Relaxed structures from a DFT study of a Si dangling bond (backed by three Si, a centre of the Pb family) near the interface of Si4O5N2 on Si(001)

They can include metastable forms and reference structures, such as a clean host or a free molecule. Learned potentials proposed many of the starting structures, and made any amorphous part.

A reaction's end (H7N22O54Si154, charge -1), relaxed in r2SCAN:
237
Lattice="11.5491 0 0 0 11.5491 0 -0.5436 -0.5228 28.8671" pbc="T T T"
O 10.912 7.292 0.163
O 3.303 11.324 0.319
O 0.395 11.351 0.295
Si 10.3 11.419 0.5
Si 2.196 3.558 0.649
Si 9.299 3.843 0.566
O 5.145 6.024 0.587
Si 4.57 7.536 0.648
Si 4.946 11.253 0.622
Si 5.194 3.282 0.821
Si 9.468 7.449 1.004
Si 2.271 7.587 1.013
Si 1.845 11.351 1.117
Si 9.562 1.79 1.811
O 5.558 8.072 1.829
Si 5.469 5.235 2.033
Si 1.793 5.523 2.019
Si 9.552 9.58 1.961
Si 5.486 1.457 2.131
Si 1.838 1.827 2.228
Si 9.377 5.515 2.226
Si 5.535 9.663 2.283
Si 1.817 9.423 2.375
Si 7.583 1.719 3.263
Si 11.355 1.858 3.41
Si 7.388 5.601 3.415
Si 11.403 5.556 3.426
Si 7.615 9.651 3.39
Si 3.649 5.557 3.504
Si 11.339 9.454 3.513
Si 3.697 1.722 3.628
Si 3.689 9.564 3.735
Si 7.496 3.647 4.736
Si 7.497 7.606 4.705
Si 7.583 -0.068 4.819
Si 11.356 7.496 4.811
Si 11.365 11.447 4.783
Si 3.699 3.683 4.914
Si 11.379 3.701 4.86
Si 3.698 7.511 4.872
Si 3.642 11.445 5.049
Si 9.408 7.529 6.135
Si 9.479 -0.107 6.192
Si 1.746 3.68 6.238
Si 5.642 3.668 6.217
Si 9.415 3.698 6.165
Si 1.736 7.531 6.188
Si 5.639 7.552 6.185
Si 5.656 11.423 6.222
Si 1.669 11.432 6.255
Si 9.421 5.628 7.542
Si 1.711 9.472 7.537
Si 9.448 9.477 7.507
Si 1.725 1.778 7.616
Si 5.625 1.763 7.596
Si 9.456 1.79 7.575
Si 1.747 5.625 7.58
Si 5.647 5.623 7.555
Si 5.616 9.478 7.553
Si 3.68 1.751 8.928
Si 7.536 1.759 8.947
Si 3.699 5.629 8.922
Si 7.534 5.629 8.949
Si 11.356 5.629 8.928
Si 3.649 9.489 8.878
Si 7.542 9.489 8.903
Si 11.359 9.477 8.906
Si 11.367 1.777 8.964
Si -0.173 -0.169 10.313
Si 3.66 -0.173 10.289
Si 7.522 -0.164 10.318
Si -0.168 3.695 10.3
Si 3.687 3.674 10.271
Si 7.52 3.683 10.28
Si -0.16 7.581 10.281
Si 3.663 7.591 10.265
Si 7.531 7.586 10.274
Si 9.439 3.645 11.617
Si 1.774 3.659 11.649
Si 5.601 3.699 11.639
Si 9.463 7.6 11.617
Si 5.592 7.655 11.613
Si 1.763 -0.182 11.693
Si 5.567 -0.161 11.669
Si 9.453 -0.156 11.68
Si 1.757 7.531 11.679
Si 9.481 5.615 12.841
Si 5.505 5.706 12.867
Si 5.56 1.763 13.015
Si 1.81 5.567 13.007
Si 1.754 1.746 13.06
Si 9.445 1.76 13.057
Si 1.811 9.448 13.086
Si 5.605 9.519 13.117
Si 9.441 9.486 13.062
Si 7.507 5.771 14.03
Si -0.202 5.433 14.232
Si -0.181 1.699 14.442
Si 7.479 1.736 14.382
Si 3.679 1.797 14.432
Si 3.728 5.519 14.394
Si -0.163 9.403 14.382
Si 7.554 9.617 14.511
Si 3.71 9.434 14.554
Si 7.317 3.87 15.296
Si -0.13 7.356 15.518
Si 7.518 7.538 15.588
Si -0.196 -0.266 15.799
Si 3.73 -0.107 15.82
Si -0.262 3.619 15.824
Si 3.728 7.419 15.843
Si 7.622 -0.016 16.047
Si 3.635 3.512 16.093
Si 9.077 3.857 16.732
Si 5.642 4.443 16.848
Si 9.481 7.078 16.767
Si 5.768 6.786 16.947
Si 1.679 6.879 16.919
Si 1.726 0.18 17.01
H 1.561 1.666 16.988
Si 1.665 4.397 17.086
H 3.614 2.421 17.219
Si 5.59 -0.038 17.31
N 9.291 5.424 17.413
Si 9.678 -0.046 17.469
O 8.349 2.739 17.769
O 1.373 7.851 18.225
O 5.377 10.112 18.217
O 6.129 3.966 18.394
N 9.766 7.632 18.411
O 10.255 1.1 18.533
N 5.723 1.323 18.451
O 6.28 6.994 18.507
O 9.46 10.234 18.465
Si 6.957 2.59 18.615
O 1.825 3.783 18.611
Si 9.699 6.005 18.945
Si 1.849 -0.039 19.349
Si 9.383 8.933 19.419
O 11.123 5.445 19.48
Si 4.432 9.952 19.55
N 3.568 -0.087 19.604
O 3.417 8.679 19.569
Si 1.808 8.38 19.68
Si 4.546 1.348 19.759
Si 7.131 7.061 19.881
Si 10.869 1.317 20.036
N 1.045 1.487 19.969
Si 1.897 3.053 20.048
N 7.799 8.662 20.026
O 7.467 2.308 20.12
N 8.481 5.926 20.125
N 1.19 9.999 20.051
N 3.477 2.546 20.556
O 1.356 7.107 20.681
O 7.564 -0.307 20.832
Si 0.444 5.705 20.828
O 10.375 9.023 20.759
O 5.408 9.714 20.822
O 10.598 -0.006 20.921
O 10.153 2.499 20.897
H 6.142 6.832 20.937
O 1.316 4.299 21.037
Si 7.012 9.742 21.075
Si 7.057 1.187 21.235
Si -0.101 10.195 21.171
N 5.375 1.194 21.325
Si 9.01 5.647 21.726
N 10.741 5.883 22.037
H 2.914 0.533 22.074
Si 3.885 1.63 22.05
O 8.628 4.157 22.228
Si 9.252 2.671 22.258
O 7.996 1.653 22.472
O 8.093 6.684 22.573
O 7.309 9.267 22.613
O 0.536 10.368 22.67
Si 7.224 7.812 23.319
O 5.636 7.422 23.372
O 3.949 2.054 23.633
O 10.178 2.453 23.559
H 1.276 4.766 23.715
Si 10.952 6.167 23.72
O 10.789 7.752 24.078
Si 1.007 10.894 24.154
H 7.075 4.386 24.337
N 0.857 5.471 24.309
O 3.223 8.093 24.337
O 2.515 -0.062 24.362
O 9.649 5.536 24.474
O 0.054 0.557 24.629
Si 4.703 7.515 24.689
Si 3.582 1.049 24.898
Si 10.487 1.675 24.935
N 7.828 7.752 24.925
N 0.876 9.491 25.126
N 7.107 4.956 25.171
Si 8.382 6.091 25.32
Si 10.903 8.763 25.346
O 4.913 0.278 25.414
O 4.596 6.032 25.379
O 9.785 9.922 25.436
Si 2.192 8.507 25.543
O 9.207 0.931 25.599
N 5.373 8.626 25.82
O 11 2.791 25.976
Si 1.346 5.555 25.962
Si 7.055 8.837 26.035
N 7.269 10.56 26.022
O 3.031 1.959 26.121
Si 5.731 5.149 26.168
O 1.809 7.082 26.22
Si 8.896 11.026 26.241
O 2.475 4.476 26.393
Si 5.927 -0.074 26.648
O 10.88 7.924 26.725
O 2.955 9.387 26.653
N 5.096 3.677 26.792
N 8.866 6.164 26.947
Si 3.401 3.29 27.008
N 0.002 5.262 27.006
Si 4.449 9.108 27.171
O 6.487 1.303 27.297
Si -0.397 3.622 27.345
O 6.291 6.039 27.419
Si 10.456 6.517 27.425
O 7.447 8.389 27.555
O 9.221 11.021 27.834
Si 6.077 2.757 27.926
N 5.096 10.545 27.877
Si 7.622 6.803 27.951
O 0.722 2.836 28.195
O 4.369 7.891 28.215
O 9.889 3.601 28.319
O 7.433 3.449 28.473
H 1.208 7.308 28.525
N 3.189 2.985 28.722

A reaction's end (H7N22O54Si154, charge -1), relaxed in r2SCAN:
237
Lattice="11.5491 0 0 0 11.5491 0 -0.5436 -0.5228 28.8671" pbc="T T T"
O 10.909 7.278 0.155
O 3.306 11.33 0.322
O 0.399 11.356 0.298
Si 10.304 11.415 0.505
Si 9.3 3.838 0.558
O 5.154 6.026 0.593
Si 4.949 11.254 0.627
Si 2.197 3.564 0.662
Si 4.575 7.536 0.655
Si 5.194 3.285 0.826
Si 9.468 7.444 1
Si 2.275 7.591 1.013
Si 1.849 11.357 1.121
Si 9.564 1.79 1.808
O 5.554 8.074 1.842
Si 5.474 5.237 2.039
Si 1.796 5.531 2.025
Si 9.557 9.576 1.961
Si 5.488 1.46 2.134
Si 1.84 1.832 2.234
Si 9.384 5.511 2.221
Si 5.536 9.666 2.288
Si 1.821 9.428 2.376
Si 7.587 1.727 3.26
Si 11.355 1.865 3.41
Si 7.396 5.606 3.414
Si 11.405 5.563 3.428
Si 7.62 9.656 3.389
Si 3.653 5.566 3.508
Si 11.343 9.459 3.514
Si 3.7 1.731 3.631
Si 3.69 9.573 3.74
Si 7.5 3.654 4.736
Si 7.503 7.613 4.703
Si 7.588 -0.058 4.814
Si 11.358 7.503 4.813
Si 11.365 11.455 4.781
Si 3.702 3.692 4.918
Si 11.381 3.708 4.86
Si 3.701 7.521 4.875
Si 3.642 11.456 5.05
Si 9.41 7.54 6.138
Si 5.662 -0.107 6.213
Si 9.48 -0.096 6.191
Si 1.748 3.691 6.239
Si 5.647 3.682 6.218
Si 9.418 3.708 6.164
Si 1.737 7.542 6.189
Si 5.644 7.567 6.183
Si 1.669 -0.103 6.253
Si 9.424 5.637 7.542
Si 1.71 9.486 7.535
Si 5.622 9.502 7.541
Si 9.448 9.49 7.508
Si 1.726 1.79 7.617
Si 5.63 1.776 7.596
Si 9.459 1.802 7.573
Si 1.747 5.637 7.581
Si 5.653 5.639 7.552
Si 3.683 1.767 8.925
Si 7.541 1.773 8.947
Si 3.703 5.648 8.915
Si 7.538 5.643 8.948
Si 11.357 5.643 8.931
Si 3.657 9.517 8.861
Si 7.538 9.508 8.901
Si 11.36 9.498 8.905
Si 11.367 1.794 8.965
Si 3.67 7.621 10.24
Si 3.657 -0.155 10.289
Si -0.173 -0.147 10.317
Si 7.532 -0.147 10.322
Si -0.172 3.709 10.304
Si 3.686 3.693 10.264
Si 7.529 3.697 10.279
Si -0.169 7.603 10.274
Si 7.542 7.603 10.266
Si 1.777 3.693 11.645
Si 5.603 3.698 11.629
Si 9.438 3.68 11.628
Si 1.765 7.584 11.64
Si 9.461 7.625 11.624
Si 5.595 7.667 11.592
Si 1.76 -0.147 11.7
Si 5.569 -0.15 11.659
Si 9.461 -0.135 11.695
Si 5.551 5.71 12.847
Si 9.53 5.65 12.852
Si 5.561 1.767 13.018
Si 1.729 5.634 12.955
Si 1.735 1.787 13.069
Si 9.447 1.789 13.06
Si 1.794 9.475 13.083
Si 5.629 9.524 13.095
Si 9.467 9.508 13.083
Si 7.543 5.782 14.027
Si -0.193 5.334 14.271
Si 3.687 5.683 14.281
Si 7.478 1.732 14.381
Si 3.671 1.818 14.442
Si -0.148 9.41 14.437
Si -0.194 1.72 14.454
Si 3.727 9.448 14.5
Si 7.562 9.623 14.512
Si 7.337 3.868 15.277
Si -0.125 7.306 15.478
Si 7.543 7.546 15.593
Si 3.599 3.829 15.735
Si -0.182 -0.225 15.824
Si 3.753 -0.127 15.794
Si 3.734 7.473 15.857
Si 7.619 -0.017 16.058
Si -0.236 3.295 16.197
Si 9.065 3.823 16.749
Si 5.617 4.445 16.779
Si 9.506 7.056 16.768
Si 5.779 6.796 16.931
Si 1.681 6.878 16.902
Si 1.78 0.154 17.012
H 1.954 1.639 17.064
Si 1.715 4.395 17.09
Si 5.574 -0.054 17.311
H -0.072 2.237 17.273
N 9.254 5.407 17.406
Si 9.663 -0.067 17.494
O 8.254 2.741 17.781
O 1.363 7.851 18.204
O 5.345 10.098 18.213
O 6 3.945 18.338
N 5.627 1.325 18.446
N 9.784 7.591 18.425
O 9.461 10.162 18.424
O 6.264 6.967 18.502
Si 6.864 2.595 18.612
O 2.06 3.742 18.583
O 10.095 1.03 18.656
Si 9.677 5.964 18.939
Si 1.826 -0.07 19.343
Si 9.387 8.896 19.417
O 11.099 5.381 19.465
N 3.539 -0.127 19.633
O 3.397 8.647 19.578
Si 4.41 9.92 19.554
Si 1.785 8.358 19.668
Si 4.519 1.294 19.805
N 1.017 1.475 19.932
Si 7.119 7.042 19.877
Si 1.913 3.025 20.027
N 7.796 8.639 20.016
N 1.161 9.975 20.042
Si 10.84 1.294 20.077
O 7.359 2.33 20.128
N 8.46 5.897 20.123
N 3.462 2.492 20.596
O 1.325 7.078 20.655
O 7.549 -0.311 20.798
Si 0.422 5.672 20.806
O 10.357 9.015 20.771
O 5.406 9.683 20.809
O 10.134 2.492 20.925
H 6.129 6.819 20.932
O 10.625 -0.009 21.01
O 1.303 4.27 20.989
Si 7.012 9.73 21.057
Si 7.028 1.173 21.236
Si -0.102 10.167 21.194
N 5.349 1.123 21.363
Si 8.993 5.63 21.726
N 10.729 5.857 22.026
H 2.883 0.49 22.115
Si 3.86 1.581 22.085
O 8.599 4.148 22.243
Si 9.228 2.664 22.276
O 7.977 1.635 22.464
O 8.087 6.682 22.566
O 7.312 9.266 22.599
O 0.575 10.303 22.68
Si 7.221 7.814 23.313
O 5.631 7.43 23.37
O 10.145 2.455 23.583
O 3.93 2.034 23.656
H 1.274 4.759 23.711
Si 10.948 6.159 23.708
O 10.79 7.746 24.063
Si 1.01 10.866 24.159
H 7.062 4.389 24.324
N 0.852 5.463 24.303
O 3.217 8.092 24.346
O 2.511 -0.085 24.396
O 9.645 5.534 24.468
O 0.041 0.536 24.584
Si 4.7 7.515 24.69
Si 3.575 1.031 24.925
Si 10.49 1.657 24.936
N 7.826 7.749 24.919
N 0.87 9.477 25.148
N 7.1 4.951 25.164
Si 8.375 6.086 25.314
Si 10.898 8.746 25.341
O 4.915 0.268 25.425
O 4.592 6.029 25.374
O 9.781 9.907 25.436
O 9.218 0.918 25.617
Si 2.189 8.495 25.558
N 5.372 8.623 25.823
O 11.039 2.757 25.976
Si 1.341 5.541 25.957
Si 7.054 8.832 26.033
N 7.271 10.554 26.026
O 3.029 1.94 26.148
Si 5.726 5.144 26.164
O 1.809 7.065 26.224
Si 8.899 11.011 26.248
O 2.469 4.46 26.384
Si 5.932 -0.079 26.657
O 10.873 7.899 26.714
O 2.953 9.371 26.67
N 5.091 3.672 26.791
N 8.858 6.149 26.942
Si 3.398 3.284 27.015
N -0.004 5.243 26.998
Si 4.453 9.103 27.178
O 6.49 1.301 27.303
Si -0.393 3.602 27.341
O 6.286 6.033 27.414
Si 10.449 6.496 27.419
O 7.449 8.38 27.551
O 9.223 11.001 27.841
Si 6.074 2.756 27.928
Si 7.619 6.794 27.947
N 5.099 10.541 27.883
O 0.719 2.833 28.213
O 4.386 7.888 28.224
O 9.875 3.574 28.291
O 7.424 3.454 28.48
H 1.207 7.309 28.527
N 3.188 2.994 28.732

A reaction's end (H7N22O54Si154, charge -1), relaxed in r2SCAN:
237
Lattice="11.5491 0 0 0 11.5491 0 -0.5436 -0.5228 28.8671" pbc="T T T"
O 10.904 7.297 0.165
O 3.3 11.335 0.322
O 0.391 11.36 0.299
Si 10.296 11.424 0.501
Si 2.193 3.566 0.65
Si 9.293 3.851 0.574
O 5.143 6.033 0.592
Si 4.943 11.261 0.623
Si 4.568 7.545 0.653
Si 5.194 3.291 0.825
Si 9.46 7.456 1.005
Si 2.267 7.6 1.012
Si 1.842 11.362 1.119
Si 9.556 1.797 1.811
O 5.548 8.081 1.841
Si 5.465 5.244 2.038
Si 1.787 5.536 2.017
Si 9.547 9.588 1.963
Si 5.482 1.466 2.133
Si 1.833 1.838 2.229
Si 9.369 5.525 2.231
Si 5.529 9.674 2.287
Si 1.814 9.434 2.378
Si 7.579 1.732 3.264
Si 11.349 1.87 3.41
Si 7.382 5.616 3.42
Si 11.398 5.57 3.425
Si 7.611 9.664 3.392
Si 3.642 5.571 3.504
Si 11.335 9.467 3.515
Si 3.692 1.735 3.628
Si 3.684 9.578 3.74
Si 7.49 3.661 4.737
Si 7.492 7.621 4.708
Si 7.578 -0.053 4.821
Si 11.351 7.51 4.813
Si 11.358 11.461 4.784
Si 3.692 3.697 4.913
Si 11.374 3.714 4.857
Si 3.693 7.525 4.875
Si 3.636 -0.088 5.051
Si 9.403 7.546 6.139
Si 5.652 -0.105 6.223
Si 9.473 -0.09 6.195
Si 1.74 3.695 6.237
Si 5.635 3.686 6.215
Si 9.412 3.713 6.162
Si 1.73 7.547 6.189
Si 5.635 7.569 6.188
Si 1.662 -0.098 6.256
Si 9.417 5.641 7.54
Si 1.704 9.49 7.537
Si 9.44 9.495 7.511
Si 1.719 1.797 7.617
Si 5.618 1.785 7.597
Si 9.452 1.811 7.574
Si 1.74 5.64 7.58
Si 5.642 5.638 7.554
Si 5.612 9.5 7.551
Si 3.673 1.772 8.929
Si 7.532 1.783 8.943
Si 3.692 5.65 8.92
Si 7.531 5.637 8.946
Si 11.351 5.648 8.93
Si 3.645 9.516 8.872
Si 7.532 9.511 8.909
Si 11.352 9.505 8.907
Si 11.361 1.799 8.966
Si -0.175 -0.142 10.319
Si 3.655 -0.15 10.29
Si 7.521 -0.132 10.319
Si -0.176 3.716 10.305
Si 3.681 3.697 10.271
Si 7.523 3.698 10.289
Si -0.177 7.606 10.274
Si 3.653 7.617 10.254
Si 7.519 7.594 10.263
Si 5.596 3.701 11.641
Si 9.44 3.653 11.637
Si 9.444 7.622 11.608
Si 5.581 7.676 11.6
Si 1.762 -0.152 11.699
Si 5.566 -0.138 11.662
Si 9.45 -0.134 11.684
Si 1.769 3.687 11.65
Si 1.745 7.598 11.661
Si 9.471 5.643 12.836
Si 5.527 5.719 12.851
Si 5.553 1.773 13.031
Si 1.755 5.628 12.967
Si 1.747 1.781 13.067
Si 9.462 1.765 13.085
Si 1.793 9.491 13.107
Si 5.603 9.538 13.095
Si 9.431 9.502 13.051
Si 7.51 5.794 14.043
Si -0.223 5.507 14.243
Si 3.69 5.731 14.325
Si 7.479 1.731 14.387
Si -0.194 9.466 14.395
Si -0.158 1.719 14.479
Si 3.662 1.84 14.462
Si 3.723 9.53 14.541
Si 7.545 9.633 14.498
Si 7.324 3.873 15.283
Si -0.123 7.423 15.54
Si 7.527 7.565 15.595
Si 3.602 3.849 15.74
Si -0.253 3.671 15.801
Si -0.112 -0.244 15.857
Si 3.661 -0.047 15.873
Si 3.722 7.546 15.887
Si 7.616 -0.019 16.055
Si 9.069 3.871 16.739
Si 5.617 4.462 16.797
Si 9.491 7.098 16.781
Si 5.766 6.818 16.944
Si 1.689 6.905 16.938
Si 1.8 10.788 17.049
Si 1.705 4.421 17.058
Si 5.556 -0.05 17.301
H 0.945 1.578 17.305
H 0.446 2.141 17.366
N 9.287 5.437 17.412
Si 9.692 -0.054 17.476
O 8.296 2.776 17.772
O 5.363 10.097 18.206
O 6.031 3.953 18.342
O 1.35 7.685 18.337
N 5.651 1.335 18.431
N 9.772 7.629 18.43
O 1.98 3.715 18.534
O 6.278 6.973 18.506
O 9.472 10.215 18.459
O 10.16 1.099 18.577
Si 6.895 2.597 18.6
Si 9.7 6.002 18.951
Si 1.834 -0.114 19.287
Si 9.386 8.931 19.434
O 11.124 5.432 19.476
Si 4.411 9.918 19.54
N 3.552 -0.124 19.612
O 3.416 8.628 19.594
Si 1.807 8.337 19.735
Si 4.527 1.297 19.78
N 1.037 1.458 19.915
Si 7.131 7.055 19.882
Si 10.863 1.3 20.041
Si 1.907 3.012 20.002
N 7.793 8.655 20.018
O 7.399 2.32 20.108
N 8.477 5.914 20.127
N 1.191 9.948 20.113
N 3.47 2.507 20.557
O 7.552 -0.309 20.805
Si 0.444 5.679 20.832
O 1.356 7.077 20.766
O 10.349 9.021 20.79
O 5.403 9.695 20.807
O 10.61 -0.017 20.936
O 10.153 2.489 20.906
H 6.141 6.823 20.935
O 1.31 4.261 20.969
Si 7.003 9.738 21.061
Si 7.038 1.179 21.226
Si -0.105 10.177 21.204
N 5.358 1.149 21.342
Si 9.003 5.631 21.73
N 10.736 5.848 22.041
H 2.885 0.512 22.09
Si 3.864 1.602 22.058
O 8.612 4.144 22.232
Si 9.246 2.66 22.259
O 7.989 1.641 22.453
O 8.091 6.677 22.573
O 7.306 9.265 22.602
O 0.506 10.368 22.712
Si 7.222 7.813 23.313
O 5.633 7.425 23.372
O 3.936 2.046 23.635
O 10.165 2.442 23.566
H 1.266 4.745 23.735
Si 10.951 6.158 23.72
O 10.796 7.745 24.077
Si 0.997 10.897 24.181
H 7.067 4.391 24.335
N 0.853 5.462 24.317
O 3.217 8.098 24.345
O 2.51 -0.068 24.383
O 9.645 5.535 24.478
O 0.059 0.569 24.665
Si 4.699 7.519 24.689
Si 3.577 1.048 24.906
Si 10.478 1.678 24.947
N 7.827 7.754 24.921
N 0.87 9.492 25.15
N 7.102 4.958 25.171
Si 8.377 6.093 25.32
Si 10.898 8.758 25.345
O 4.912 0.282 25.419
O 4.591 6.035 25.38
O 9.78 9.92 25.433
O 9.199 0.931 25.607
Si 2.189 8.509 25.553
N 5.371 8.628 25.822
O 10.977 2.804 25.984
Si 1.342 5.556 25.968
Si 7.053 8.838 26.032
N 7.266 10.561 26.023
O 3.029 1.961 26.129
Si 5.726 5.153 26.168
O 1.805 7.082 26.226
Si 8.894 11.023 26.242
O 2.472 4.478 26.399
Si 5.926 -0.071 26.651
O 10.869 7.922 26.726
O 2.954 9.385 26.665
N 5.093 3.68 26.793
N 8.859 6.162 26.949
Si 3.399 3.293 27.011
N -0.001 5.266 27.015
Si 4.451 9.11 27.175
O 6.486 1.307 27.302
Si -0.402 3.628 27.354
O 6.285 6.041 27.42
Si 10.449 6.518 27.428
O 7.446 8.39 27.552
O 9.219 11.016 27.836
Si 6.077 2.762 27.927
Si 7.617 6.805 27.95
N 5.096 10.55 27.881
O 0.722 2.837 28.194
O 4.378 7.897 28.223
O 9.894 3.613 28.341
O 7.433 3.454 28.471
H 1.202 7.326 28.526
N 3.188 2.992 28.727

A reaction's end (H7N22O54Si154, charge -1), relaxed in r2SCAN:
237
Lattice="11.5491 0 0 0 11.5491 0 -0.5436 -0.5228 28.8671" pbc="T T T"
O 10.905 7.286 0.163
O 0.392 11.345 0.282
O 3.298 11.322 0.312
Si 10.298 11.421 0.492
Si 9.293 3.84 0.569
O 5.146 6.017 0.586
Si 4.562 7.525 0.649
Si 4.938 11.243 0.634
Si 2.188 3.558 0.652
Si 5.194 3.28 0.83
Si 9.46 7.444 1.005
Si 2.263 7.582 1.008
Si 1.839 11.348 1.11
Si 9.551 1.786 1.806
O 5.547 8.067 1.829
Si 9.539 9.581 1.95
Si 5.463 5.232 2.036
Si 1.773 5.521 2.012
Si 5.476 1.451 2.132
Si 1.823 1.825 2.22
Si 9.363 5.511 2.226
Si 5.52 9.655 2.29
Si 1.805 9.42 2.368
Si 7.572 1.72 3.257
Si 11.342 1.857 3.405
Si 7.376 5.602 3.414
Si 11.387 5.557 3.423
Si 7.605 9.65 3.385
Si 3.63 5.552 3.493
Si 11.325 9.455 3.504
Si 3.68 1.724 3.619
Si 3.671 9.558 3.734
Si 7.478 3.647 4.732
Si 7.483 7.606 4.699
Si 7.568 -0.067 4.812
Si 11.335 7.498 4.806
Si 11.348 11.446 4.777
Si 3.679 3.683 4.908
Si 11.361 3.701 4.854
Si 3.674 7.5 4.861
Si 3.621 11.447 5.037
Si 9.388 7.531 6.13
Si 9.461 -0.108 6.185
Si 1.727 3.682 6.232
Si 5.622 3.672 6.209
Si 9.396 3.7 6.157
Si 1.716 7.529 6.177
Si 5.616 7.545 6.163
Si 1.652 11.431 6.247
Si 5.634 11.427 6.204
Si 5.626 5.625 7.544
Si 9.402 5.629 7.535
Si 1.687 9.469 7.525
Si 5.58 9.475 7.516
Si 9.419 9.479 7.499
Si 1.707 1.779 7.605
Si 5.605 1.765 7.582
Si 9.437 1.794 7.561
Si 1.723 5.627 7.573
Si 3.662 1.752 8.915
Si 7.515 1.761 8.931
Si 11.346 1.78 8.95
Si 3.678 5.635 8.913
Si 7.512 5.632 8.942
Si 11.335 5.631 8.926
Si 3.628 9.494 8.859
Si 7.49 9.486 8.872
Si 11.334 9.482 8.892
Si 3.638 7.599 10.248
Si 3.639 -0.171 10.274
Si 7.48 -0.177 10.278
Si 11.347 -0.169 10.292
Si -0.192 3.696 10.29
Si 3.669 3.677 10.257
Si 7.505 3.682 10.27
Si 7.497 7.599 10.255
Si 11.35 7.59 10.266
Si 9.409 -0.197 11.621
Si 9.42 3.636 11.612
Si 1.757 3.658 11.632
Si 5.581 3.701 11.629
Si 1.726 7.561 11.645
Si 9.421 7.622 11.597
Si 5.562 7.678 11.598
Si 1.74 -0.177 11.668
Si 5.545 -0.141 11.651
Si 9.463 5.631 12.801
Si 5.525 5.719 12.848
Si 1.727 1.742 13.044
Si 9.386 1.713 12.997
Si 5.538 1.776 13.022
Si 1.75 5.591 12.958
Si 1.792 9.467 13.073
Si 5.619 9.545 13.101
Si 9.443 9.489 13.067
Si 7.513 5.792 14.03
Si -0.245 5.419 14.197
Si -0.257 1.586 14.327
Si 3.688 5.708 14.32
Si 7.463 1.75 14.387
Si 3.636 1.841 14.442
Si -0.153 9.374 14.404
Si 3.716 9.502 14.509
Si 7.558 9.636 14.521
Si 7.231 3.893 15.278
Si 10.922 3.506 15.51
Si -0.081 7.303 15.533
Si 7.553 7.556 15.593
Si 3.588 3.85 15.745
Si -0.183 -0.272 15.803
Si 3.726 -0.064 15.823
Si 3.77 7.537 15.859
Si 7.619 0.004 16.062
Si 8.962 3.863 16.709
Si 5.574 4.475 16.805
Si 9.521 7.06 16.765
H 0.58 3.965 16.923
Si 5.793 6.816 16.938
Si 1.735 0.231 17.024
H 1.679 1.73 17.035
Si 1.765 6.956 16.958
Si 5.575 -0.02 17.32
Si 1.97 4.519 17.315
N 9.315 5.4 17.407
Si 9.694 -0.031 17.471
O 8.287 2.74 17.776
O 1.377 7.957 18.217
O 5.356 10.122 18.209
O 6.034 3.963 18.345
N 9.802 7.614 18.414
O 10.28 1.124 18.528
N 5.648 1.348 18.468
O 6.299 6.985 18.502
O 9.5 10.234 18.455
Si 6.891 2.609 18.613
O 2.372 3.809 18.743
Si 9.724 5.981 18.939
Si 1.87 -0.016 19.362
Si 9.417 8.931 19.407
O 11.155 5.422 19.472
N 3.578 -0.095 19.647
O 3.429 8.677 19.6
Si 4.443 9.947 19.564
Si 1.813 8.416 19.696
Si 4.573 1.311 19.856
Si 7.159 7.057 19.873
Si 10.909 1.366 20.021
N 1.09 1.551 19.952
N 7.831 8.655 20.008
O 7.412 2.33 20.118
Si 2.021 3.066 20.142
N 8.501 5.911 20.117
N 1.206 10.032 20.073
N 3.535 2.484 20.718
O 1.356 7.121 20.663
O 7.618 -0.313 20.79
Si 0.456 5.714 20.83
O 10.39 9.059 20.758
O 5.449 9.709 20.808
O 10.648 0.047 20.917
O 10.177 2.543 20.876
H 6.169 6.833 20.928
O 1.341 4.315 21.041
Si 7.053 9.74 21.057
Si 7.102 1.169 21.232
Si -0.09 10.229 21.183
N 5.431 1.104 21.391
Si 9.02 5.646 21.725
N 10.752 5.885 22.032
H 3.024 0.401 22.166
Si 3.952 1.534 22.152
O 8.64 4.157 22.233
Si 9.292 2.683 22.251
O 8.061 1.635 22.446
O 8.099 6.688 22.559
O 7.341 9.269 22.598
O 0.534 10.384 22.687
Si 7.236 7.818 23.314
O 5.645 7.44 23.365
O 10.22 2.457 23.548
O 3.982 2.019 23.706
H 1.268 4.749 23.725
Si 10.958 6.166 23.721
O 10.793 7.75 24.075
Si 1.003 10.891 24.18
H 7.074 4.383 24.326
N 0.86 5.466 24.311
O 3.228 8.091 24.338
O 2.508 -0.074 24.409
O 9.649 5.534 24.463
O 0.055 0.557 24.653
Si 4.711 7.514 24.686
Si 10.486 1.678 24.936
N 7.837 7.748 24.919
Si 3.58 1.02 24.963
N 0.876 9.48 25.135
N 7.109 4.949 25.163
Si 8.383 6.084 25.318
Si 10.901 8.756 25.348
O 4.603 6.024 25.361
O 9.79 9.922 25.429
O 4.907 0.24 25.456
Si 2.199 8.502 25.547
O 9.195 0.929 25.57
N 5.38 8.616 25.825
O 10.98 2.794 25.981
Si 1.349 5.549 25.966
Si 7.061 8.829 26.036
N 7.273 10.551 26.027
O 3.025 1.939 26.17
Si 5.731 5.14 26.161
O 1.813 7.076 26.219
Si 8.899 11.027 26.233
O 2.478 4.467 26.387
Si 5.937 -0.094 26.679
O 10.874 7.915 26.724
O 2.963 9.383 26.654
N 5.095 3.669 26.791
N 8.866 6.151 26.943
Si 3.4 3.289 27.026
N 0.003 5.258 27.007
Si 4.455 9.095 27.179
O 6.489 1.293 27.311
Si -0.398 3.619 27.352
O 6.291 6.033 27.408
Si 10.454 6.51 27.428
O 7.456 8.377 27.552
O 9.229 11.037 27.822
Si 6.076 2.752 27.932
Si 7.622 6.79 27.949
N 5.107 10.522 27.899
O 0.731 2.831 28.182
O 4.365 7.871 28.21
O 9.897 3.603 28.336
O 7.437 3.448 28.459
H 1.203 7.308 28.52
N 3.188 2.997 28.737
